Relaxed structures from a DFT study of Zr on Cu's site at the 1/2⟨110⟩ 60° dislocation in Cu (Fm-3m)

They can include metastable forms and reference structures, such as a clean host or a free molecule. Learned potentials proposed many of the starting structures, and made any amorphous part.

The defect in the dipole's cell (Cu629Zr), relaxed in PBEsol with the first 426 atoms held:
630
Lattice="38.3183 0 -0.6299 1.134 24.7042 0.6525 0 0 7.559" pbc="T T T"
Cu 18.339 0.992 -0.262
Cu 37.302 9.267 -0.253
Cu 22.832 0.849 -0.23
Cu 27.319 0.823 -0.156
Cu 19.851 2.97 -0.183
Cu 34.447 11.239 -0.177
Cu 31.819 0.883 -0.057
Cu 24.316 2.868 -0.147
Cu 28.772 2.868 -0.083
Cu 25.798 4.902 -0.086
Cu 21.376 4.965 -0.121
Cu 16.905 5.121 -0.135
Cu 22.924 6.986 -0.073
Cu 27.272 6.958 -0.053
Cu 31.613 7.018 -0.056
Cu 18.603 7.118 -0.092
Cu 35.933 7.139 -0.117
Cu 33.022 9.123 -0.106
Cu 30.176 11.139 -0.064
Cu 31.607 13.244 -0.091
Cu 33.232 2.956 -0.027
Cu 37.722 3.107 0.033
Cu 30.205 4.933 -0.049
Cu 34.618 5.036 -0.019
Cu 24.434 9.028 -0.037
Cu 28.729 9.04 -0.048
Cu 20.152 9.137 -0.045
Cu 25.911 11.092 -0.016
Cu 21.645 11.161 -0.004
Cu 23.115 13.19 0.03
Cu 27.36 13.18 -0.005
Cu 28.777 15.287 0.007
Cu 30.151 17.4 0.036
Cu 24.568 15.238 0.063
Cu 20.353 15.375 0.083
Cu 25.974 17.339 0.115
Cu 21.868 17.389 0.132
Cu 24.024 19.441 0.17
Cu 28.649 19.459 0.201
Cu 1.882 7.311 0.271
Cu 25.514 21.459 0.269
Cu 22.476 23.546 0.329
Cu 30.078 21.494 0.379
Cu 26.986 23.493 0.387
Cu 31.522 23.528 0.525
Cu 0.779 5.183 0.729
Cu 3.948 3.23 0.837
Cu 20.588 0.906 1.011
Cu 16.083 1.089 0.986
Cu 11.574 1.232 0.953
Cu 8.514 3.272 1.002
Cu 5.376 5.264 1.049
Cu 25.073 0.823 1.06
Cu 22.087 2.905 1.091
Cu 26.544 2.857 1.143
Cu 17.604 3.058 1.067
Cu 13.071 3.241 1.051
Cu 19.151 5.034 1.129
Cu 14.624 5.216 1.125
Cu 9.965 5.306 1.124
Cu 38.073 7.225 1.056
Cu 35.164 9.186 1.094
Cu 33.741 13.292 1.095
Cu 29.57 0.842 1.157
Cu 34.068 0.947 1.237
Cu 31.001 2.902 1.207
Cu 23.59 4.921 1.154
Cu 28.002 4.907 1.194
Cu 32.408 4.977 1.225
Cu 20.756 7.04 1.176
Cu 25.098 6.959 1.198
Cu 29.444 6.98 1.209
Cu 33.777 7.071 1.185
Cu 16.478 7.215 1.163
Cu 8.213 7.37 1.197
Cu 12.332 7.409 1.169
Cu 26.582 9.021 1.222
Cu 22.288 9.067 1.22
Cu 30.876 9.075 1.191
Cu 18.027 9.23 1.212
Cu 13.807 9.441 1.219
Cu 28.043 11.108 1.226
Cu 32.311 11.181 1.15
Cu 29.481 13.21 1.22
Cu 30.89 15.311 1.211
Cu 32.265 17.403 1.168
Cu 35.471 3.026 1.258
Cu 36.843 5.107 1.274
Cu 23.778 11.107 1.253
Cu 19.519 11.247 1.256
Cu 15.279 11.455 1.26
Cu 25.239 13.164 1.277
Cu 20.992 13.262 1.296
Cu 16.753 13.47 1.3
Cu 22.46 15.28 1.336
Cu 26.672 15.254 1.301
Cu 18.243 15.485 1.344
Cu 4.005 7.338 1.35
Cu 23.921 17.324 1.386
Cu 28.05 17.378 1.352
Cu 19.789 17.499 1.393
Cu 15.524 17.684 1.382
Cu 26.353 19.438 1.435
Cu 21.692 19.502 1.432
Cu 17.148 19.687 1.429
Cu 30.935 19.482 1.532
Cu 23.237 21.484 1.509
Cu 18.7 21.659 1.49
Cu 14.21 21.822 1.469
Cu 15.713 23.815 1.548
Cu 27.796 21.473 1.567
Cu 24.729 23.501 1.611
Cu 20.22 23.628 1.573
Cu 32.362 21.517 1.75
Cu 29.252 23.505 1.707
Cu 33.785 23.576 1.852
Cu 1.669 3.186 1.986
Cu 13.827 1.177 2.232
Cu 6.231 3.251 2.2
Cu 3.078 5.236 2.17
Cu 22.832 0.849 2.29
Cu 18.339 0.992 2.257
Cu 19.851 2.97 2.336
Cu 15.343 3.156 2.32
Cu 10.794 3.279 2.294
Cu 37.302 9.267 2.267
Cu 34.447 11.239 2.343
Cu 27.319 0.823 2.363
Cu 24.316 2.868 2.373
Cu 28.772 2.868 2.437
Cu 25.798 4.902 2.434
Cu 21.376 4.965 2.399
Cu 16.905 5.121 2.384
Cu 7.662 5.286 2.365
Cu 12.299 5.29 2.387
Cu 22.924 6.986 2.447
Cu 18.603 7.118 2.427
Cu 35.933 7.139 2.403
Cu 14.389 7.326 2.424
Cu 10.282 7.41 2.438
Cu 33.022 9.123 2.414
Cu 31.607 13.244 2.429
Cu 33.018 15.344 2.383
Cu 31.819 0.883 2.463
Cu 33.232 2.956 2.492
Cu 30.205 4.933 2.47
Cu 34.618 5.036 2.501
Cu 27.272 6.958 2.466
Cu 31.613 7.018 2.463
Cu 6.117 7.343 2.503
Cu 24.434 9.028 2.483
Cu 28.729 9.04 2.472
Cu 20.152 9.137 2.475
Cu 15.915 9.339 2.473
Cu 11.7 9.499 2.49
Cu 25.911 11.092 2.504
Cu 30.176 11.139 2.456
Cu 21.645 11.161 2.515
Cu 17.398 11.351 2.517
Cu 13.156 11.537 2.525
Cu 23.115 13.19 2.549
Cu 27.36 13.18 2.514
Cu 28.777 15.287 2.526
Cu 37.722 3.107 2.552
Cu 18.872 13.364 2.558
Cu 14.627 13.561 2.56
Cu 24.568 15.238 2.583
Cu 20.353 15.375 2.603
Cu 16.121 15.583 2.602
Cu 25.974 17.339 2.635
Cu 30.151 17.4 2.555
Cu 21.868 17.389 2.652
Cu 17.672 17.601 2.65
Cu 24.025 19.441 2.689
Cu 28.649 19.459 2.72
Cu 19.401 19.596 2.692
Cu 14.919 19.76 2.68
Cu 16.449 21.751 2.742
Cu 1.882 7.311 2.79
Cu 25.514 21.459 2.788
Cu 20.964 21.561 2.758
Cu 22.476 23.546 2.849
Cu 17.964 23.725 2.821
Cu 13.468 23.881 2.791
Cu 30.078 21.494 2.898
Cu 26.986 23.493 2.907
Cu 31.522 23.528 3.045
Cu 0.779 5.183 3.249
Cu 3.948 3.23 3.357
Cu 20.588 0.906 3.531
Cu 16.083 1.089 3.505
Cu 11.574 1.232 3.472
Cu 8.514 3.272 3.521
Cu 25.073 0.823 3.579
Cu 22.087 2.905 3.61
Cu 17.604 3.058 3.587
Cu 13.071 3.241 3.571
Cu 19.151 5.034 3.649
Cu 14.624 5.216 3.644
Cu 5.376 5.264 3.569
Cu 9.965 5.306 3.644
Cu 38.073 7.225 3.576
Cu 35.164 9.186 3.614
Cu 33.741 13.292 3.615
Cu 29.57 0.842 3.676
Cu 26.544 2.857 3.662
Cu 31.001 2.902 3.727
Cu 23.59 4.921 3.674
Cu 28.002 4.907 3.713
Cu 32.408 4.977 3.744
Cu 20.756 7.04 3.696
Cu 25.098 6.959 3.718
Cu 29.444 6.98 3.729
Cu 33.777 7.071 3.705
Cu 16.478 7.215 3.683
Cu 8.213 7.37 3.717
Cu 12.332 7.409 3.689
Cu 26.582 9.021 3.741
Cu 22.288 9.067 3.739
Cu 30.876 9.075 3.711
Cu 18.027 9.23 3.732
Cu 13.807 9.441 3.739
Cu 28.043 11.108 3.746
Cu 32.311 11.181 3.669
Cu 29.481 13.21 3.74
Cu 30.89 15.311 3.731
Cu 32.265 17.403 3.688
Cu 34.068 0.947 3.757
Cu 35.471 3.026 3.777
Cu 36.843 5.107 3.793
Cu 23.778 11.107 3.772
Cu 19.519 11.247 3.776
Cu 15.279 11.455 3.779
Cu 25.239 13.164 3.796
Cu 20.992 13.262 3.816
Cu 16.753 13.47 3.819
Cu 26.672 15.254 3.821
Cu 4.005 7.338 3.87
Cu 22.46 15.28 3.855
Cu 18.243 15.485 3.864
Cu 23.921 17.324 3.905
Cu 28.05 17.378 3.872
Cu 19.789 17.499 3.913
Cu 15.524 17.684 3.902
Cu 17.148 19.687 3.948
Cu 26.353 19.438 3.955
Cu 21.692 19.502 3.951
Cu 23.237 21.484 4.028
Cu 18.7 21.659 4.01
Cu 14.21 21.822 3.989
Cu 30.935 19.482 4.052
Cu 27.796 21.473 4.087
Cu 24.729 23.501 4.13
Cu 20.22 23.628 4.093
Cu 15.713 23.815 4.068
Cu 29.252 23.505 4.226
Cu 32.362 21.517 4.27
Cu 33.785 23.576 4.372
Cu 1.669 3.186 4.505
Cu 6.231 3.251 4.719
Cu 3.078 5.236 4.69
Cu 22.832 0.849 4.81
Cu 18.339 0.992 4.777
Cu 13.827 1.177 4.751
Cu 15.343 3.156 4.84
Cu 10.794 3.279 4.814
Cu 37.302 9.267 4.786
Cu 27.319 0.823 4.883
Cu 24.316 2.868 4.892
Cu 19.851 2.97 4.856
Cu 21.376 4.965 4.919
Cu 16.905 5.121 4.904
Cu 7.662 5.286 4.885
Cu 12.299 5.29 4.907
Cu 18.603 7.118 4.947
Cu 35.933 7.139 4.922
Cu 14.389 7.326 4.943
Cu 33.022 9.123 4.934
Cu 34.447 11.239 4.862
Cu 31.607 13.244 4.948
Cu 33.018 15.344 4.902
Cu 31.819 0.883 4.982
Cu 28.772 2.868 4.956
Cu 33.232 2.956 5.012
Cu 25.798 4.902 4.953
Cu 30.205 4.933 4.99
Cu 34.618 5.036 5.02
Cu 22.924 6.986 4.966
Cu 27.272 6.958 4.986
Cu 31.613 7.018 4.983
Cu 6.117 7.343 5.022
Cu 10.282 7.41 4.958
Cu 24.434 9.028 5.003
Cu 28.729 9.04 4.992
Cu 20.152 9.137 4.994
Cu 15.915 9.339 4.992
Cu 11.7 9.499 5.01
Cu 25.911 11.092 5.023
Cu 30.176 11.139 4.975
Cu 21.645 11.161 5.035
Cu 17.398 11.351 5.037
Cu 13.156 11.537 5.045
Cu 27.36 13.18 5.034
Cu 28.777 15.287 5.046
Cu 37.722 3.107 5.072
Cu 23.115 13.19 5.069
Cu 18.872 13.364 5.078
Cu 14.627 13.561 5.08
Cu 24.568 15.238 5.102
Cu 20.353 15.375 5.122
Cu 16.121 15.583 5.122
Cu 30.151 17.4 5.075
Cu 25.974 17.339 5.155
Cu 21.868 17.389 5.172
Cu 17.672 17.601 5.17
Cu 24.024 19.441 5.209
Cu 28.649 19.459 5.24
Cu 19.401 19.596 5.211
Cu 14.919 19.76 5.199
Cu 1.882 7.311 5.31
Cu 25.514 21.459 5.308
Cu 20.964 21.561 5.278
Cu 16.449 21.751 5.262
Cu 17.964 23.725 5.341
Cu 13.468 23.881 5.311
Cu 30.078 21.494 5.418
Cu 22.476 23.546 5.368
Cu 26.986 23.493 5.427
Cu 31.522 23.528 5.564
Cu 0.779 5.183 5.768
Cu 3.948 3.23 5.877
Cu 16.083 1.089 6.025
Cu 11.574 1.232 5.992
Cu 8.514 3.272 6.041
Cu 25.073 0.823 6.099
Cu 20.588 0.906 6.05
Cu 22.087 2.905 6.13
Cu 17.604 3.058 6.107
Cu 13.071 3.241 6.09
Cu 5.376 5.264 6.088
Cu 38.073 7.225 6.096
Cu 35.164 9.186 6.133
Cu 33.741 13.292 6.134
Cu 29.57 0.842 6.196
Cu 26.544 2.857 6.182
Cu 31.001 2.902 6.247
Cu 23.59 4.921 6.194
Cu 28.002 4.907 6.233
Cu 19.151 5.034 6.168
Cu 14.624 5.216 6.164
Cu 9.965 5.306 6.164
Cu 20.756 7.04 6.215
Cu 25.098 6.959 6.237
Cu 29.444 6.98 6.249
Cu 33.777 7.071 6.224
Cu 16.478 7.215 6.202
Cu 8.213 7.37 6.236
Cu 12.332 7.409 6.209
Cu 30.876 9.075 6.231
Cu 32.311 11.181 6.189
Cu 32.265 17.403 6.207
Cu 34.068 0.947 6.277
Cu 35.471 3.026 6.297
Cu 32.408 4.977 6.264
Cu 36.843 5.107 6.313
Cu 26.582 9.021 6.261
Cu 22.288 9.067 6.259
Cu 18.027 9.23 6.251
Cu 13.807 9.441 6.258
Cu 23.778 11.107 6.292
Cu 28.043 11.108 6.265
Cu 19.519 11.247 6.296
Cu 15.279 11.455 6.299
Cu 25.239 13.164 6.316
Cu 29.481 13.21 6.259
Cu 20.992 13.262 6.335
Cu 16.753 13.47 6.339
Cu 26.672 15.254 6.34
Cu 30.89 15.311 6.251
Cu 4.005 7.338 6.389
Cu 22.46 15.28 6.375
Cu 18.243 15.485 6.384
Cu 23.921 17.324 6.425
Cu 28.05 17.378 6.392
Cu 19.789 17.499 6.433
Cu 15.524 17.684 6.422
Cu 26.353 19.438 6.475
Cu 21.692 19.502 6.471
Cu 17.148 19.687 6.468
Cu 23.237 21.484 6.548
Cu 18.7 21.659 6.53
Cu 14.21 21.822 6.509
Cu 30.935 19.482 6.572
Cu 27.796 21.473 6.606
Cu 24.729 23.501 6.65
Cu 20.22 23.628 6.614
Cu 15.713 23.815 6.588
Cu 29.252 23.505 6.746
Cu 32.362 21.517 6.789
Cu 33.785 23.576 6.892
Cu 1.669 3.186 7.025
Cu 6.231 3.251 7.239
Cu 3.078 5.236 7.209
Cu 13.827 1.177 7.271
Cu 10.794 3.279 7.334
Cu 15.343 3.156 7.359
Cu 7.662 5.286 7.405
Cu 12.299 5.29 7.426
Cu 33.018 15.344 7.422
Cu 6.117 7.343 7.542
Cu 14.389 7.326 7.463
Cu 10.282 7.41 7.478
Cu 15.915 9.339 7.512
Cu 11.7 9.499 7.53
Cu 17.398 11.351 7.556
Cu 13.156 11.537 7.565
Cu 18.872 13.364 7.599
Cu 14.627 13.561 7.599
Cu 16.121 15.583 7.641
Cu 17.672 17.601 7.689
Cu 19.401 19.596 7.732
Cu 14.919 19.76 7.72
Cu 20.964 21.561 7.798
Cu 16.449 21.751 7.781
Cu 13.468 23.881 7.83
Cu 17.964 23.725 7.86
Cu 36.317 1.03 0.006
Cu 33.234 19.516 0.436
Cu 34.634 21.573 0.591
Cu 36.04 23.652 0.636
Cu 2.516 1.186 0.719
Cu 37.759 19.656 0.667
Cu 39.136 21.741 0.677
Cu 36.503 17.537 0.843
Cu 7.055 1.242 0.868
Cu 38.004 13.443 0.908
Cu 36.58 11.314 0.997
Cu 35.148 15.405 1.005
Cu 9.598 9.491 1.249
Cu 5.381 9.424 1.328
Cu 6.796 11.518 1.325
Cu 11.034 11.574 1.277
Cu 8.235 13.631 1.326
Cu 12.498 13.623 1.303
Cu 5.436 15.579 1.312
Cu 9.705 15.718 1.336
Cu 13.99 15.657 1.337
Cu 2.41 17.688 1.317
Cu 6.94 17.77 1.299
Cu 3.842 19.856 1.288
Cu 2.224 23.825 1.325
Cu 2.533 11.452 1.44
Cu 3.966 13.538 1.39
Cu 1.089 15.563 1.446
Cu 11.206 17.779 1.36
Cu 8.32 19.849 1.364
Cu 12.713 19.813 1.407
Cu 5.294 21.874 1.354
Cu 9.765 21.889 1.421
Cu 6.733 23.914 1.413
Cu 1.119 9.349 1.524
Cu 11.23 23.917 1.505
Cu 0.255 1.114 1.929
Cu 35.517 19.577 1.856
Cu 36.893 21.656 1.904
Cu 38.292 23.74 1.925
Cu 38.632 17.618 2.028
Cu 4.785 1.223 2.054
Cu 9.325 1.257 2.182
Cu 38.708 11.383 2.163
Cu 37.277 15.489 2.158
Cu 34.384 17.446 2.24
Cu 35.874 13.36 2.263
Cu 36.317 1.03 2.526
Cu 7.494 9.454 2.539
Cu 4.667 11.483 2.633
Cu 8.915 11.561 2.555
Cu 6.107 13.57 2.609
Cu 10.364 13.647 2.569
Cu 7.546 15.71 2.601
Cu 11.851 15.703 2.593
Zr 4.68 17.734 2.603
Cu 13.366 17.743 2.631
Cu 9.051 17.789 2.61
Cu 1.671 19.722 2.58
Cu 10.514 19.843 2.649
Cu 6.153 19.903 2.611
Cu 3.051 21.83 2.587
Cu 4.48 23.886 2.624
Cu 3.255 9.4 2.669
Cu 1.808 13.48 2.719
Cu 3.211 15.547 2.654
Cu 7.562 21.922 2.65
Cu 11.986 21.87 2.711
Cu 9.001 23.94 2.727
Cu 33.234 19.515 2.956
Cu 34.634 21.572 3.11
Cu 2.516 1.187 3.239
Cu 37.759 19.655 3.182
Cu 39.136 21.742 3.191
Cu 36.04 23.652 3.155
Cu 7.056 1.242 3.388
Cu 38.006 13.443 3.431
Cu 36.503 17.537 3.36
Cu 36.581 11.313 3.518
Cu 35.149 15.405 3.525
Cu 5.381 9.424 3.849
Cu 9.598 9.491 3.768
Cu 6.796 11.518 3.845
Cu 11.034 11.573 3.795
Cu 8.235 13.631 3.841
Cu 12.498 13.623 3.822
Cu 9.705 15.717 3.85
Cu 2.225 23.826 3.844
Cu 3.963 13.537 3.919
Cu 5.428 15.582 3.916
Cu 13.991 15.657 3.857
Cu 2.42 17.685 3.924
Cu 6.939 17.769 3.913
Cu 11.206 17.779 3.879
Cu 12.713 19.814 3.926
Cu 3.844 19.859 3.894
Cu 8.318 19.851 3.892
Cu 5.297 21.876 3.879
Cu 9.762 21.891 3.945
Cu 6.737 23.914 3.936
Cu 1.119 9.348 4.045
Cu 2.532 11.451 3.965
Cu 1.091 15.562 3.972
Cu 11.23 23.917 4.027
Cu 0.253 1.121 4.444
Cu 35.517 19.576 4.376
Cu 36.889 21.657 4.422
Cu 38.291 23.741 4.444
Cu 4.785 1.222 4.573
Cu 38.614 17.622 4.565
Cu 9.318 1.248 4.702
Cu 38.716 11.396 4.683
Cu 37.281 15.491 4.679
Cu 35.875 13.361 4.783
Cu 34.376 17.446 4.755
Cu 36.317 1.032 5.046
Cu 7.496 9.447 5.055
Cu 8.916 11.56 5.073
Cu 6.116 13.552 5.144
Cu 10.368 13.645 5.087
Cu 7.573 15.687 5.126
Cu 11.852 15.703 5.112
Cu 13.374 17.743 5.147
Cu 9.071 17.784 5.148
Cu 1.642 19.739 5.105
Cu 6.079 19.807 5.121
Cu 3.038 21.846 5.124
Cu 4.48 23.881 5.144
Cu 3.255 9.401 5.19
Cu 4.668 11.487 5.155
Cu 1.829 13.519 5.239
Cu 3.258 15.636 5.166
Cu 4.672 17.728 5.18
Cu 10.509 19.841 5.169
Cu 7.52 21.873 5.171
Cu 11.983 21.869 5.231
Cu 8.981 23.919 5.247
Cu 33.234 19.515 5.477
Cu 34.633 21.573 5.629
Cu 37.75 19.658 5.704
Cu 39.128 21.747 5.713
Cu 36.039 23.653 5.675
Cu 2.517 1.184 5.758
Cu 7.054 1.239 5.908
Cu 38.01 13.445 5.949
Cu 36.479 17.538 5.88
Cu 36.582 11.312 6.037
Cu 35.149 15.406 6.044
Cu 9.598 9.489 6.288
Cu 11.034 11.572 6.315
Cu 12.498 13.623 6.342
Cu 5.381 9.424 6.368
Cu 6.805 11.494 6.364
Cu 3.967 13.567 6.434
Cu 8.244 13.624 6.362
Cu 5.42 15.644 6.394
Cu 9.714 15.712 6.371
Cu 13.992 15.657 6.377
Cu 2.472 17.693 6.4
Cu 6.872 17.757 6.386
Cu 11.231 17.778 6.398
Cu 3.858 19.796 6.371
Cu 8.291 19.833 6.408
Cu 12.712 19.814 6.446
Cu 5.288 21.849 6.396
Cu 2.213 23.846 6.363
Cu 2.533 11.46 6.483
Cu 1.108 15.574 6.488
Cu 9.752 21.883 6.463
Cu 6.73 23.904 6.453
Cu 11.226 23.914 6.546
Cu 1.119 9.351 6.563
Cu 35.516 19.579 6.897
Cu 36.889 21.658 6.944
Cu 0.253 1.121 6.972
Cu 38.606 17.622 7.049
Cu 38.291 23.741 6.966
Cu 4.784 1.221 7.091
Cu 9.318 1.249 7.22
Cu 38.716 11.396 7.202
Cu 37.278 15.491 7.196
Cu 35.873 13.361 7.301
Cu 34.379 17.446 7.284
Cu 7.496 9.446 7.582
Cu 8.916 11.559 7.595
Cu 6.119 13.552 7.63
Cu 10.368 13.645 7.611
Cu 7.575 15.688 7.631
Cu 11.851 15.703 7.633
Cu 4.669 17.726 7.589
Cu 9.072 17.783 7.63
Cu 1.641 19.738 7.61
Cu 3.037 21.846 7.608
Cu 3.255 9.401 7.708
Cu 4.668 11.489 7.67
Cu 3.259 15.637 7.7
Cu 13.373 17.744 7.674
Cu 6.076 19.806 7.657
Cu 10.51 19.84 7.685
Cu 7.52 21.873 7.688
Cu 11.985 21.868 7.749
Cu 4.478 23.881 7.662
Cu 1.829 13.52 7.756
Cu 8.981 23.919 7.765

The defect in the perfect supercell (Cu242Zr), relaxed in PBEsol with the first 39 atoms held:
243
Lattice="19.6389 0 1.2598 10.9105 18.5157 1.2598 0 0 7.559" pbc="T T T"
Cu 6.546 6.172 1.26
Cu 8.001 8.229 1.26
Cu 7.274 4.115 2.52
Cu 8.728 6.172 2.52
Cu 5.819 8.229 2.52
Cu 10.183 8.229 2.52
Cu 23.276 8.229 2.52
Cu 16.002 10.287 2.52
Cu 20.366 10.287 2.52
Cu 17.457 12.344 2.52
Cu 18.912 14.401 2.52
Cu 6.546 6.172 3.78
Cu 8.001 8.229 3.78
Cu 18.184 10.287 3.78
Cu 19.639 12.344 3.78
Cu 7.274 4.115 5.039
Cu 8.728 6.172 5.039
Cu 5.819 8.229 5.039
Cu 10.183 8.229 5.039
Cu 23.276 8.229 5.039
Cu 16.002 10.287 5.039
Cu 20.366 10.287 5.039
Cu 17.457 12.344 5.039
Cu 18.912 14.401 5.039
Cu 6.546 6.172 6.299
Cu 8.001 8.229 6.299
Cu 18.184 10.287 6.299
Cu 19.639 12.344 6.299
Cu 7.274 4.115 7.559
Cu 8.728 6.172 7.559
Cu 5.819 8.229 7.559
Cu 10.183 8.229 7.559
Cu 23.276 8.229 7.559
Cu 16.002 10.287 7.559
Cu 20.366 10.287 7.559
Cu 17.457 12.344 7.559
Cu 18.912 14.401 7.559
Cu 18.184 10.287 8.819
Cu 19.639 12.344 8.819
Cu 0.091 -0.001 0.047
Cu 6.556 0.001 1.254
Cu 10.895 0 1.26
Cu 15.184 -0.001 1.303
Cu 3.653 2.06 1.26
Cu 8.004 2.059 1.26
Cu 12.357 2.06 1.256
Cu 16.701 2.145 1.305
Cu 5.096 4.116 1.26
Cu 9.454 4.115 1.258
Cu 13.814 4.12 1.257
Cu 10.908 6.172 1.259
Cu 15.269 6.188 1.259
Cu 12.365 8.227 1.259
Cu 9.457 10.278 1.26
Cu 13.82 10.29 1.259
Cu 10.916 12.329 1.26
Cu 12.371 14.396 1.259
Cu 4.405 -0.001 2.52
Cu 8.717 0 2.516
Cu 13.038 0.002 2.537
Cu 1.461 2.053 2.519
Cu 5.826 2.059 2.519
Cu 10.179 2.059 2.518
Cu 14.522 2.074 2.525
Cu 18.907 2.051 2.513
Cu 2.911 4.114 2.519
Cu 11.632 4.117 2.517
Cu 20.365 4.112 2.52
Cu 15.982 4.166 2.537
Cu 4.364 6.172 2.52
Cu 13.087 6.176 2.519
Cu 17.454 6.187 2.522
Cu 21.822 6.172 2.52
Cu 14.543 8.241 2.516
Cu 18.912 8.234 2.52
Cu 7.273 10.282 2.521
Cu 11.642 10.275 2.517
Cu 24.729 10.283 2.521
Cu 8.73 12.329 2.522
Cu 13.098 12.339 2.52
Cu 21.818 12.342 2.52
Cu 26.182 12.333 2.523
Cu 10.204 14.35 2.54
Cu 14.552 14.399 2.52
Cu 23.266 14.397 2.522
Cu 27.637 14.37 2.525
Cu 11.664 16.441 2.529
Cu 24.705 16.448 2.524
Cu 16.008 16.457 2.522
Cu 20.358 16.456 2.521
Cu 13.147 18.514 2.538
Cu 17.462 -0.001 2.576
Cu 29.122 16.368 2.569
Cu 6.558 -0.001 3.784
Cu 10.87 0 3.779
Cu 15.244 0.01 3.777
Cu 3.65 2.06 3.779
Cu 8.002 2.058 3.778
Cu 12.35 2.063 3.778
Cu 16.709 2.083 3.779
Cu 5.096 4.115 3.778
Cu 9.453 4.117 3.779
Cu 13.807 4.127 3.778
Cu 18.18 4.118 3.78
Cu 10.908 6.172 3.779
Cu 15.26 6.209 3.779
Cu 19.64 6.173 3.78
Cu 12.364 8.229 3.779
Cu 16.728 8.239 3.78
Cu 21.095 8.23 3.78
Cu 9.457 10.277 3.78
Cu 13.821 10.287 3.78
Cu 22.549 10.287 3.78
Cu 10.925 12.306 3.78
Cu 15.277 12.344 3.78
Cu 24.003 12.345 3.78
Cu 12.379 14.389 3.782
Cu 16.733 14.399 3.78
Cu 21.089 14.4 3.781
Cu 25.459 14.404 3.781
Cu 13.835 16.452 3.781
Cu 18.183 16.457 3.781
Cu 22.536 16.455 3.781
Cu 26.916 16.466 3.775
Cu 10.942 18.505 3.783
Cu 0.091 0.001 4.997
Cu 4.38 0 5.04
Cu 8.719 -0.001 5.046
Cu 13.038 0.002 5.022
Cu 17.452 0 4.985
Cu 18.908 2.05 5.045
Cu 1.48 2.067 5.036
Cu 5.828 2.059 5.039
Cu 10.178 2.059 5.038
Cu 14.521 2.074 5.031
Cu 2.919 4.118 5.037
Cu 11.633 4.117 5.039
Cu 20.365 4.111 5.038
Cu 15.981 4.166 5.02
Cu 4.367 6.172 5.038
Cu 13.087 6.176 5.04
Cu 17.455 6.187 5.037
Cu 21.822 6.171 5.039
Cu 14.543 8.241 5.043
Cu 18.912 8.234 5.039
Cu 7.272 10.282 5.039
Cu 11.642 10.274 5.043
Cu 24.729 10.286 5.039
Cu 8.73 12.328 5.038
Cu 13.098 12.339 5.041
Cu 21.821 12.344 5.04
Cu 26.184 12.342 5.039
Cu 10.203 14.35 5.023
Cu 14.553 14.399 5.042
Cu 23.275 14.402 5.04
Cu 27.644 14.398 5.04
Cu 11.663 16.441 5.035
Cu 29.116 16.433 5.041
Cu 16.007 16.456 5.041
Cu 20.36 16.457 5.04
Cu 24.724 16.462 5.041
Cu 13.147 18.513 5.023
Cu 2.214 0.002 6.3
Cu 6.548 0 6.301
Cu 10.897 0 6.298
Cu 15.184 0.001 6.254
Cu 3.654 2.061 6.299
Cu 8.005 2.058 6.299
Cu 12.356 2.059 6.3
Cu 16.702 2.147 6.251
Cu 5.097 4.116 6.299
Cu 9.455 4.115 6.299
Cu 13.814 4.12 6.301
Cu 18.187 4.145 6.294
Cu 10.908 6.172 6.299
Cu 15.268 6.187 6.299
Cu 19.641 6.182 6.296
Cu 12.365 8.226 6.301
Cu 16.728 8.238 6.3
Cu 21.093 8.232 6.298
Cu 9.456 10.277 6.3
Cu 13.82 10.289 6.301
Cu 22.547 10.285 6.299
Cu 10.916 12.328 6.301
Cu 15.277 12.344 6.3
Cu 24.002 12.342 6.299
Cu 12.371 14.395 6.303
Cu 16.731 14.401 6.301
Cu 21.09 14.399 6.299
Cu 25.459 14.403 6.299
Cu 13.828 16.455 6.303
Cu 18.182 16.457 6.299
Cu 22.533 16.455 6.3
Cu 26.917 16.464 6.307
Cu 29.123 16.37 7.515
Cu 4.378 0 7.56
Cu 8.727 0 7.557
Zr 17.456 0 7.56
Cu 1.481 2.068 7.563
Cu 5.831 2.059 7.558
Cu 10.179 2.059 7.559
Cu 14.551 2.054 7.557
Cu 18.969 2.143 7.561
Cu 2.918 4.119 7.561
Cu 11.635 4.116 7.558
Cu 15.993 4.146 7.559
Cu 20.397 4.157 7.558
Cu 4.367 6.172 7.56
Cu 13.088 6.174 7.559
Cu 17.456 6.191 7.559
Cu 21.833 6.189 7.559
Cu 14.545 8.235 7.559
Cu 18.912 8.236 7.559
Cu 7.272 10.28 7.559
Cu 11.64 10.28 7.559
Cu 24.73 10.285 7.559
Cu 8.728 12.325 7.559
Cu 13.097 12.342 7.56
Cu 21.818 12.342 7.559
Cu 26.184 12.334 7.558
Cu 10.192 14.369 7.56
Cu 14.55 14.4 7.561
Cu 23.267 14.395 7.558
Cu 27.638 14.371 7.556
Cu 24.704 16.447 7.555
Cu 11.635 16.461 7.562
Cu 16.006 16.457 7.56
Cu 20.355 16.456 7.56
Cu 18.186 4.144 8.822
Cu 19.639 6.18 8.821
Cu 16.729 8.239 8.819
Cu 21.091 8.228 8.82
Cu 22.542 10.277 8.819
Cu 15.277 12.344 8.819
Cu 23.989 12.323 8.819
Cu 16.731 14.401 8.82
Cu 21.089 14.399 8.819
Cu 25.426 14.357 8.82
Cu 26.855 16.371 8.818
Cu 13.829 16.456 8.819
Cu 18.181 16.457 8.82
Cu 22.531 16.454 8.819
Cu 23.971 18.513 8.818
